Crystal record: IrCuS4 (P2/m)

IrCuS4 was derived from IrAuS4 (P2/m; itself a constructed crystal) by replacing Au by Cu.

r2SCAN: meta-GGA DFT (our DFT code), gave the structure
HSE06: hybrid DFT (VASP), at the r2SCAN geometry
PBEsol: plane-wave DFT (our DFT code), relaxed for itself

Computing times, on virtual CPUs of a shared AMD EPYC server
Method | k-points | One run
r2SCAN (our DFT code) | 8×10×5 | 80 s on 1 CPU
PBEsol (our DFT code) | 8×10×5 | 48 s on 1 CPU
r2SCAN+D3(BJ)-ATM+SOC (our DFT code) | 8×10×5 | 90 s on 2 CPUs
PBE0 (our DFT code) | 4×5×3 | 60 s on 1 CPU
HSE06 (VASP) | 5×6×3 | not given
One run is the wall time to compute the 6-atom cell from scratch, at fixed geometry with those k-points, plus any analysis of its bands, orbitals and charges, which differs between methods. Semilocal runs correct the energies, forces and stresses of PBE0 (our DFT code) for a coarse k-mesh, and a single run's time leaves them out.

Spin-orbit coupling is left out of the properties listed below, though the crystal holds Ir. The formation energy's elemental references include the S8 molecule.

The crystal is monoclinic (P2/m). Its primitive cell in JSON:
{"lattice_angstrom": [[4.6052, 0.0, -0.0507], [0.0, 3.476, 0.0], [-0.196, 0.0, 6.6683]], "species": ["S", "S", "S", "S", "Ir", "Cu"], "fractional": [[0.3117, 0.0, 0.4012], [0.6883, 0.0, 0.5988], [0.1896, 0.5, 0.8344], [0.8104, 0.5, 0.1656], [0.0, 0.5, 0.5], [0.0, 0.0, 0.0]]}

At 0 K, PBEsol finds no imaginary vibration at the zone centre.

Property | Method and value
Band gap (eV) | r2SCAN gives 0.12, HSE06 gives 0.53, PBEsol gives 0.00
Formation energy (eV/atom) | r2SCAN gives −0.358, PBEsol gives −0.323
Volume per atom (Å³) | r2SCAN gives 17.78, PBEsol gives 17.03
Bulk modulus (GPa) | r2SCAN gives 67, PBEsol gives 61
Shear modulus (GPa) | r2SCAN gives 47, PBEsol gives 44
Debye temperature from elasticity (K) | r2SCAN gives 353, PBEsol gives 338

PBE0 typically makes a semiconductor's gap 0.5 eV too wide. The hybrid PBE0 in our DFT code disagrees on the band gap, giving 1.17 eV.